Relaxed point defects in Be4SSe3 (P63mc)

Each is one defect in a periodic cell, named by the atoms that it adds and removes. Nearby atoms may have rearranged, and its site needn't be the most stable one. Unless it was free, the lattice is the bulk crystal's, which may come from another functional.

Be in place of one Se atom (Be49S12Se35, charge -4), loosely relaxed in r2SCAN:
96
Lattice="0 0 -11.8335 0 -12.4305 0 -10.7651 -6.2152 0" pbc="T T T"
Be -7.149 -14.663 -11.785
Be -3.611 -8.352 -11.804
Be -1.769 -5.132 -11.824
Be -7.153 -8.269 -11.742
Be -0.003 -8.286 -11.746
Be -5.51 -5.189 -11.661
Be -3.61 -2.15 -11.7
Be -5.244 -4.951 -9.727
Se -8.989 -17.59 -9.626
Se -7.18 -14.594 -9.59
S -10.754 -14.482 -9.629
Se -8.94 -11.365 -9.624
Se -5.358 -11.396 -9.623
Se -1.794 -11.382 -9.63
S -7.197 -8.255 -9.643
Se -3.594 -8.293 -9.622
Se -1.75 -5.153 -9.603
Se -0.008 -2.092 -9.62
S -3.54 -2.049 -9.602
Be -8.982 -13.5 -8.951
Be -8.91 -7.276 -8.95
Be -1.769 -7.283 -8.954
Be -5.795 -6.65 -9.025
Be -10.762 -16.489 -8.944
Be -5.326 -13.574 -8.943
Be -1.855 -13.485 -8.939
Be -7.152 -10.229 -8.935
Be -3.69 -4.1 -8.884
Be -10.737 -10.38 -8.822
Be -3.562 -10.315 -8.848
Be -6.923 -4.518 -8.818
Se -8.981 -13.471 -6.675
Se -5.365 -13.489 -6.671
Se -1.799 -13.467 -6.667
S -10.75 -10.361 -6.669
S -3.586 -10.355 -6.682
Se -7.166 -10.333 -6.678
Se -0.001 -10.338 -6.675
Se -8.958 -7.265 -6.684
Se -1.784 -7.254 -6.676
Se -5.409 -7.243 -6.685
S -7.187 -4.157 -6.627
Se -3.564 -4.12 -6.628
Be -7.181 -14.606 -5.957
Be -9.02 -11.359 -5.961
Be -5.315 -11.365 -5.971
Be -1.857 -11.35 -5.961
Be -10.754 -8.355 -5.959
Be -3.632 -8.337 -5.981
Be -8.894 -5.138 -5.954
Be -5.44 -5.149 -5.957
Be -0.01 -8.275 -5.852
Be -1.738 -5.131 -5.944
Be -7.135 -8.262 -5.846
Be -3.577 -2.091 -5.828
S -10.762 -14.51 -3.705
Se -7.176 -14.523 -3.707
S -3.594 -14.497 -3.695
Se -8.984 -11.398 -3.707
Se -5.371 -11.393 -3.711
Se -1.814 -11.391 -3.707
S -7.195 -8.3 -3.711
Se -3.58 -8.31 -3.722
Se -8.979 -5.19 -3.715
Se -5.396 -5.176 -3.696
Se -1.769 -5.188 -3.701
Se -0.011 -2.102 -3.702
Be -10.764 -16.514 -2.978
Be -9.021 -13.522 -2.962
Be -5.327 -13.516 -2.956
Be -7.178 -10.29 -2.979
Be -8.921 -7.299 -2.975
Be -5.446 -7.308 -2.973
Be -1.733 -7.297 -2.966
Be -1.868 -1.082 -2.966
Be -3.594 -10.355 -2.868
Be -7.2 -4.159 -2.857
Be -0.005 -4.162 -2.859
Be -3.574 -4.079 -2.945
Se -0.01 -10.355 -0.752
Se -8.966 -7.267 -0.755
Se -5.395 -7.281 -0.782
S -7.207 -4.172 -0.781
Se -3.607 -4.162 -0.75
Se -8.968 -13.494 -0.733
Se -5.37 -13.503 -0.728
Se -7.177 -10.354 -0.75
S -3.592 -10.372 -0.746
Se -1.782 -7.262 -0.742
S 0 -4.156 -0.739
Se -1.817 -1.061 -0.739
Be -9.028 -11.372 -0.016
Be -5.32 -11.381 -0.015
Be -1.861 -11.369 -0.02
Be -8.895 -5.138 -0.007
Be -0.001 -2.145 -0.015

Be in place of one Se atom (Be49S12Se35, charge +3, atomic moments summing to 0.4 μB), relaxed in r2SCAN:
96
Lattice="0 0 -11.8335 0 -12.4305 0 -10.7651 -6.2152 0" pbc="T T T"
Be -10.758 -14.506 -11.705
Be -3.6 -14.451 -11.739
Be -7.224 -8.302 -11.739
Be -3.625 -6.186 -11.039
Se -3.62 -8.222 -9.658
Se -1.868 -5.186 -9.659
Se -7.165 -14.518 -9.61
S -3.609 -14.45 -9.617
Se -9.012 -11.392 -9.616
Se -5.396 -11.378 -9.612
Se -1.813 -11.361 -9.615
S -7.232 -8.296 -9.617
S -0.012 -8.281 -9.592
Se -8.948 -5.184 -9.611
Se -0.023 -2.069 -9.613
Be -9.051 -13.485 -8.86
Be -1.849 -13.458 -8.865
Be -7.21 -10.315 -8.864
Be -0.021 -10.282 -8.859
Be -5.346 -13.476 -8.839
Be -5.518 -7.659 -8.765
Be -8.946 -7.281 -8.84
Be -1.704 -7.306 -8.831
Be -3.308 -3.825 -8.768
Be -3.607 -10.467 -8.745
Be -10.683 -10.29 -8.745
Be -7.56 -16.353 -8.606
S -3.612 -10.346 -6.659
Se -5.426 -7.247 -6.669
Se -3.617 -4.111 -6.67
S -0.025 -4.131 -6.658
S -7.228 -16.545 -6.618
Se -9.009 -13.459 -6.64
Se -5.398 -13.458 -6.634
Se -1.83 -13.457 -6.648
Se -7.203 -10.335 -6.648
Se -0.025 -10.332 -6.64
Se -8.986 -7.245 -6.635
Se -1.802 -7.249 -6.648
Be -5.482 -5.123 -5.974
Be -8.965 -17.575 -5.891
Be -7.205 -14.526 -5.891
Be -9.051 -11.351 -5.92
Be -5.353 -11.344 -5.921
Be -1.872 -11.347 -5.919
Be -3.599 -8.351 -5.943
Be -1.745 -5.139 -5.943
Be -0.029 -2.122 -5.921
Be -3.613 -14.461 -5.815
Be -7.225 -8.286 -5.814
Be -0.014 -8.279 -5.805
Se -8.98 -17.587 -3.671
Se -7.202 -14.506 -3.671
S -3.609 -14.492 -3.693
Se -8.997 -11.377 -3.692
Se -5.389 -11.381 -3.694
Se -1.822 -11.38 -3.691
S -7.197 -8.276 -3.693
Se -3.608 -8.302 -3.711
S -0.031 -8.27 -3.675
Se -5.417 -5.16 -3.732
Se -1.791 -5.156 -3.712
Se -0.016 -2.073 -3.695
Be -5.453 -7.281 -3.066
Be -3.6 -4.07 -3.067
Be -9.057 -13.487 -2.97
Be -5.345 -13.492 -2.979
Be -1.867 -13.495 -2.984
Be -7.19 -10.284 -2.983
Be -0.026 -10.276 -2.969
Be -8.931 -7.273 -2.978
Be -1.773 -7.265 -3.036
Be -7.198 -16.564 -2.874
Be -3.606 -10.373 -2.894
Be -10.763 -10.339 -2.895
S -3.599 -10.399 -0.752
S -10.737 -10.33 -0.753
Se -5.405 -7.268 -0.758
Se -3.587 -4.116 -0.758
Se -9.008 -13.47 -0.726
Se -5.388 -13.478 -0.732
Se -1.816 -13.475 -0.739
Se -7.179 -10.338 -0.739
Se -0.016 -10.326 -0.725
Se -8.963 -7.243 -0.732
Se -1.829 -7.233 -0.715
S -7.174 -4.147 -0.706
Be -5.456 -5.138 -0.17
Be -3.624 -8.462 -0.091
Be -1.659 -5.061 -0.093
Be -8.927 -17.567 -0.024
Be -7.194 -14.563 -0.024
Be -9.023 -11.359 -0.022
Be -5.346 -11.369 -0.02
Be -1.851 -11.367 -0.021
Be -0.005 -2.115 -0.021

Be in place of one Se atom (Be49S12Se35, charge -1, atomic moments summing to 0.5 μB), relaxed in r2SCAN:
96
Lattice="0 0 -11.8335 0 -12.4305 0 -10.7651 -6.2152 0" pbc="T T T"
Be -7.182 -8.313 -11.774
Be -0.004 -8.3 -11.752
Be -8.859 -5.155 -11.823
Be -1.796 -5.146 -11.83
Be -3.607 -2.096 -11.742
S -7.215 -8.339 -9.653
Be -5.266 -5.302 -9.749
Se -7.149 -14.481 -9.615
S -3.605 -14.407 -9.612
Se -9.062 -11.406 -9.626
Se -1.747 -11.369 -9.623
Se -5.381 -11.337 -9.633
Se -3.596 -8.319 -9.644
S -0.006 -8.278 -9.625
Se -8.756 -5.145 -9.599
Se -2.004 -5.134 -9.6
Se -0.011 -2.079 -9.622
Be -5.502 -7.294 -9.029
Be -10.655 -16.507 -8.924
Be -9.037 -13.513 -8.906
Be -1.848 -13.476 -8.903
Be -5.331 -13.421 -8.919
Be -7.231 -10.295 -8.919
Be -8.887 -7.263 -8.932
Be -1.778 -7.257 -8.925
Be -3.563 -10.346 -8.81
Be -0.119 -4.149 -8.81
Be -4.054 -3.842 -8.757
Be -6.646 -4.023 -8.689
Se -10.741 -16.555 -6.676
Se -8.976 -13.476 -6.66
Se -1.805 -13.464 -6.66
Se -5.367 -13.447 -6.661
S -3.577 -10.354 -6.676
Se -7.187 -10.342 -6.675
Se -8.958 -7.251 -6.679
Se -5.401 -7.254 -6.717
Se -1.781 -7.248 -6.674
S -0.017 -4.136 -6.671
S -7.124 -4.122 -6.623
Se -3.599 -4.09 -6.599
Be -9.042 -11.357 -5.957
Be -5.321 -11.341 -5.951
Be -1.839 -11.35 -5.951
Be -3.604 -8.343 -5.977
Be -8.884 -5.134 -5.959
Be -7.159 -14.562 -5.922
Be -10.763 -8.348 -5.946
Be -7.167 -8.274 -5.864
Be -5.427 -5.158 -5.914
Be -1.741 -5.132 -5.945
Be -3.591 -14.475 -5.803
Be 0 -8.283 -5.845
Se -7.173 -14.519 -3.69
S -3.592 -14.494 -3.685
Se -8.997 -11.396 -3.712
Se -5.372 -11.382 -3.709
Se -1.795 -11.389 -3.705
S -7.188 -8.303 -3.731
Se -3.578 -8.317 -3.735
S 0.001 -8.293 -3.707
Se -8.948 -5.176 -3.713
Se -5.392 -5.199 -3.689
Se -1.786 -5.18 -3.704
Se -0.002 -2.095 -3.7
Be -10.749 -16.512 -2.977
Be -9.032 -13.512 -2.977
Be -5.324 -13.497 -2.976
Be -7.191 -10.297 -2.994
Be -8.908 -7.292 -2.988
Be -5.443 -7.333 -3.009
Be -1.737 -7.295 -2.981
Be -3.593 -4.081 -2.968
Be -1.855 -1.075 -2.976
Be -3.581 -10.365 -2.884
Be -7.166 -4.16 -2.859
Be -0.013 -4.157 -2.864
Se -7.2 -10.376 -0.757
S -3.578 -10.386 -0.753
Se -8.962 -7.272 -0.752
Se -5.4 -7.337 -0.811
Se -10.742 -16.58 -0.736
Se -8.977 -13.504 -0.741
Se -5.372 -13.481 -0.747
Se -1.787 -7.27 -0.744
S -7.149 -4.178 -0.747
S -0.028 -4.163 -0.73
Se -3.621 -4.149 -0.749
Se -1.815 -1.063 -0.743
Be -7.154 -14.612 -0.015
Be -9.058 -11.387 -0.028
Be -5.329 -11.365 -0.034
Be -1.837 -11.376 -0.024
Be -3.597 -8.381 -0.041
Be -5.45 -5.277 -0.007
Be -0.006 -2.152 -0.024

Be in place of one Se atom (Be49S12Se35, charge -3, atomic moments summing to 0.5 μB), loosely relaxed in r2SCAN:
96
Lattice="0 0 -11.8335 0 -12.4305 0 -10.7651 -6.2152 0" pbc="T T T"
Be -7.176 -14.598 -11.808
Be -3.635 -8.324 -11.812
Be -0.016 -8.279 -11.752
Be -8.896 -5.135 -11.813
Be -5.447 -5.138 -11.808
Be -1.783 -5.122 -11.811
Be -7.167 -8.258 -11.734
Be -3.607 -2.095 -11.734
Be -5.104 -5.346 -9.858
Se -7.17 -14.553 -9.622
S -3.603 -14.449 -9.621
Se -9 -11.395 -9.628
Se -5.385 -11.354 -9.629
Se -1.816 -11.37 -9.626
S -7.233 -8.299 -9.621
Se -3.663 -8.254 -9.597
S -0.016 -8.28 -9.635
Se -8.944 -5.165 -9.632
Se -1.855 -5.135 -9.596
Se -0.032 -2.095 -9.627
Be -10.728 -16.525 -8.961
Be -8.992 -13.534 -8.958
Be -5.366 -13.497 -8.962
Be -8.939 -7.25 -8.963
Be -1.789 -7.257 -8.953
Be -1.884 -13.492 -8.934
Be -7.205 -10.268 -8.932
Be -3.591 -10.307 -8.831
Be -5.705 -6.963 -8.846
Be -0.042 -4.171 -8.831
Be -4.001 -4.007 -8.85
Be -6.345 -4.6 -8.656
Se -10.745 -16.562 -6.682
Se -8.971 -13.493 -6.681
Se -5.364 -13.47 -6.682
Se -1.804 -13.468 -6.672
S -10.757 -10.364 -6.672
S -3.581 -10.363 -6.673
Se -7.181 -10.348 -6.672
Se -8.96 -7.264 -6.683
Se -1.784 -7.257 -6.679
Se -5.405 -7.279 -6.606
S -7.103 -4.184 -6.634
Se -3.573 -4.11 -6.608
Be -7.149 -14.61 -5.971
Be -9.028 -11.376 -5.964
Be -5.321 -11.364 -5.963
Be -1.84 -11.353 -5.963
Be -10.76 -8.355 -5.962
Be -3.597 -8.361 -5.953
Be -8.864 -5.147 -5.974
Be -1.733 -5.133 -5.952
Be -0.002 -8.286 -5.863
Be -5.406 -5.163 -5.878
Be -7.177 -8.288 -5.83
Be -3.585 -2.069 -5.83
Se -7.175 -14.519 -3.716
S -3.591 -14.476 -3.707
Se -8.987 -11.39 -3.711
Se -5.372 -11.378 -3.71
Se -1.808 -11.383 -3.71
S -7.201 -8.299 -3.706
Se -3.577 -8.31 -3.709
S 0 -8.288 -3.715
Se -8.956 -5.174 -3.718
Se -5.382 -5.179 -3.661
Se -1.768 -5.179 -3.71
Se -0.009 -2.092 -3.709
Be -10.757 -16.505 -2.986
Be -9.027 -13.51 -2.983
Be -5.328 -13.498 -2.975
Be -1.863 -13.498 -2.975
Be -7.186 -10.287 -2.976
Be -8.919 -7.286 -2.976
Be -5.449 -7.317 -2.972
Be -1.735 -7.288 -2.965
Be -3.564 -4.054 -2.973
Be -3.589 -10.352 -2.863
Be -0.008 -4.151 -2.862
Be -7.178 -4.146 -2.847
S -7.188 -16.571 -0.764
Se -8.988 -13.477 -0.753
Se -5.379 -13.47 -0.751
Se -0.005 -10.342 -0.756
Se -8.969 -7.256 -0.753
Se -5.41 -7.266 -0.788
Se -3.587 -4.113 -0.788
Se -1.82 -13.465 -0.746
Se -7.192 -10.338 -0.746
S -3.598 -10.349 -0.739
Se -1.8 -7.249 -0.737
S -0.014 -4.144 -0.738
Be -9.045 -11.364 -0.022
Be -5.333 -11.356 -0.023
Be -1.861 -11.346 -0.02
Be -0.009 -2.134 -0.022

One Be vacancy (Be95S24Se72, charge -2), relaxed in r2SCAN:
191
Lattice="7.1767 -12.4305 5.9168 -14.3535 0 5.9168 -7.1767 -12.4305 -5.9168" pbc="T T T"
Se -7.179 -14.522 -3.7
Se -8.991 -11.387 -3.7
Se -5.379 -11.387 -3.703
Be -9.031 -13.504 -2.981
Be -5.317 -13.498 -2.969
Be -7.177 -10.291 -2.972
Be -7.18 -16.581 -2.878
Be -10.769 -10.36 -2.865
Be -3.61 -10.347 -2.807
S -3.662 -10.317 -0.771
Se -5.401 -19.698 -0.744
Se -1.785 -19.699 -0.742
Se -10.76 -16.563 -0.745
S -7.175 -16.579 -0.746
Se -3.598 -16.571 -0.742
Se -16.16 -13.475 -0.722
Se -12.54 -13.479 -0.736
Se -8.981 -13.476 -0.745
Se -5.356 -13.469 -0.744
Se -1.788 -13.476 -0.736
S -10.774 -10.358 -0.737
Se -14.356 -10.343 -0.723
Se -7.204 -10.341 -0.741
Se -8.967 -7.251 -0.743
Se -1.78 -7.275 -0.743
Se -5.412 -7.235 -0.742
Se -3.59 -4.129 -0.747
Be -5.283 -11.314 -0.056
Be -3.611 -8.415 -0.056
Be -3.594 -20.793 -0.024
Be -8.904 -17.584 -0.026
Be -5.436 -17.583 -0.028
Be -1.736 -17.573 -0.034
Be -14.349 -14.575 -0.004
Be -7.151 -14.565 -0.033
Be -16.209 -11.361 0.036
Be -12.5 -11.362 -0.003
Be -9.035 -11.354 -0.024
Be -10.768 -8.355 -0.019
Be -1.736 -5.172 -0.032
Be -5.456 -5.141 -0.028
Be -7.176 -20.729 0.093
Be -0.003 -20.72 0.089
Be -17.939 -14.505 0.109
Be -10.757 -14.506 0.089
Be -3.518 -14.478 0.053
Be 0.011 -8.363 0.054
Be -14.353 -8.287 0.109
Be -7.178 -8.285 0.077
Be -3.595 -2.075 0.084
Se -5.372 -23.82 2.228
Se -10.763 -20.739 2.226
S -7.177 -20.719 2.228
Se -3.59 -20.734 2.218
S -0.003 -20.715 2.217
Se -16.136 -17.605 2.217
Se -12.571 -17.609 2.216
Se -8.953 -17.606 2.217
Se -5.39 -17.601 2.218
Se -1.78 -17.596 2.211
Se 1.778 -17.595 2.214
S -17.944 -14.507 2.225
Se -14.348 -14.523 2.219
S -10.758 -14.509 2.217
Se -7.166 -14.517 2.212
S -3.574 -14.493 2.21
Se -0.008 -14.508 2.207
Se -16.165 -11.386 2.25
Se -12.539 -11.392 2.22
Se -8.976 -11.39 2.215
Se -5.354 -11.382 2.207
Se -1.814 -11.384 2.193
Se 1.797 -11.383 2.207
Se -17.945 -8.296 2.215
S -14.35 -8.286 2.225
Se -10.763 -8.304 2.217
S -7.173 -8.291 2.214
Se -3.59 -8.319 2.207
S -0.005 -8.305 2.211
Se -12.569 -5.17 2.218
Se -8.955 -5.171 2.219
Se -5.397 -5.175 2.217
Se -1.782 -5.182 2.213
Se 1.777 -5.181 2.216
Se -7.177 -2.088 2.228
S -3.59 -2.075 2.218
Be -12.618 -19.72 2.941
Be -8.909 -19.718 2.945
Be -5.444 -19.713 2.941
Be -1.733 -19.708 2.935
Be 1.738 -19.71 2.943
Be -17.949 -16.502 2.945
Be -10.763 -16.507 2.935
Be -3.582 -16.475 2.926
Be -12.498 -13.503 2.948
Be -9.022 -13.504 2.93
Be -5.299 -13.49 2.916
Be 1.838 -13.491 2.917
Be -1.849 -13.417 2.927
Be -7.152 -10.303 2.928
Be -0.07 -10.336 2.927
Be -16.087 -7.294 2.948
Be -12.624 -7.291 2.948
Be -8.904 -7.293 2.935
Be -5.422 -7.302 2.928
Be -1.736 -7.313 2.916
Be 1.709 -7.306 2.926
Be -10.764 -4.073 2.943
Be -3.585 -4.082 2.93
Be -5.321 -1.074 2.945
Be -7.18 -22.721 2.958
Be -14.353 -16.572 3.05
Be -7.171 -16.571 3.039
Be -0.001 -16.546 3.037
Be -16.205 -13.516 3.019
Be -10.762 -10.367 3.049
Be -3.523 -10.398 3.042
Be 3.565 -10.37 3.037
Be -14.34 -10.289 3.02
Be -14.353 -4.145 3.045
Be -9.03 -1.068 2.959
Be -10.761 -22.793 3.067
Be -7.172 -4.146 3.05
Se -14.359 -22.777 5.178
S -10.765 -22.793 5.194
Se -12.573 -19.696 5.178
Se -8.954 -19.689 5.181
Se -5.399 -19.686 5.179
S -14.345 -16.599 5.171
Se -10.764 -16.56 5.172
S -7.174 -16.571 5.173
Se -3.591 -16.552 5.173
S -0.007 -16.562 5.176
Se -12.548 -13.473 5.174
Se -8.979 -13.474 5.17
Se -5.362 -13.471 5.172
Se -1.808 -13.477 5.192
Se 1.806 -13.474 5.173
Se 5.366 -13.478 5.171
Se -14.343 -10.362 5.181
S -10.737 -10.356 5.172
S -3.587 -10.359 5.197
S 3.583 -10.365 5.176
Se -7.165 -10.344 5.175
Se 0.003 -10.344 5.192
Se -8.948 -7.257 5.175
Se -5.39 -7.264 5.175
Se -1.778 -7.267 5.172
Se -12.568 -7.249 5.176
S -14.354 -4.148 5.174
Se -10.761 -4.125 5.18
S -7.171 -4.147 5.18
Se -12.546 -1.05 5.182
Be -12.503 -23.794 5.909
Be -10.766 -20.788 5.91
Be -12.625 -17.578 5.893
Be -8.91 -17.572 5.897
Be -5.44 -17.57 5.897
Be -1.737 -17.567 5.893
Be -14.411 -14.564 5.857
Be -7.171 -14.565 5.891
Be -0.009 -14.564 5.901
Be -9.024 -11.353 5.889
Be -5.311 -11.356 5.899
Be -1.851 -11.362 5.898
Be 1.845 -11.36 5.901
Be 5.314 -11.363 5.896
Be -12.533 -11.314 5.856
Be -10.767 -8.359 5.884
Be -3.584 -8.367 5.9
Be -12.615 -5.153 5.894
Be -5.438 -5.152 5.895
Be -8.907 -5.146 5.898
Be -14.356 -2.149 5.898
Be -10.779 -14.491 5.992
Be -3.581 -14.496 6.01
Be -7.171 -8.289 6.003
Se -8.956 -17.601 8.134
S -10.766 -14.498 8.13
Se -7.174 -14.517 8.135
S -3.587 -14.501 8.146
Se -8.987 -11.385 8.133
Se -5.365 -11.387 8.143
Se -10.771 -8.307 8.129
S -7.177 -8.29 8.137
Se -1.808 -11.388 8.15
Be -10.766 -16.499 8.847
Be -9.036 -13.501 8.846
Be -5.322 -13.502 8.863
Be -7.18 -10.294 8.857
Be -8.919 -7.29 8.851
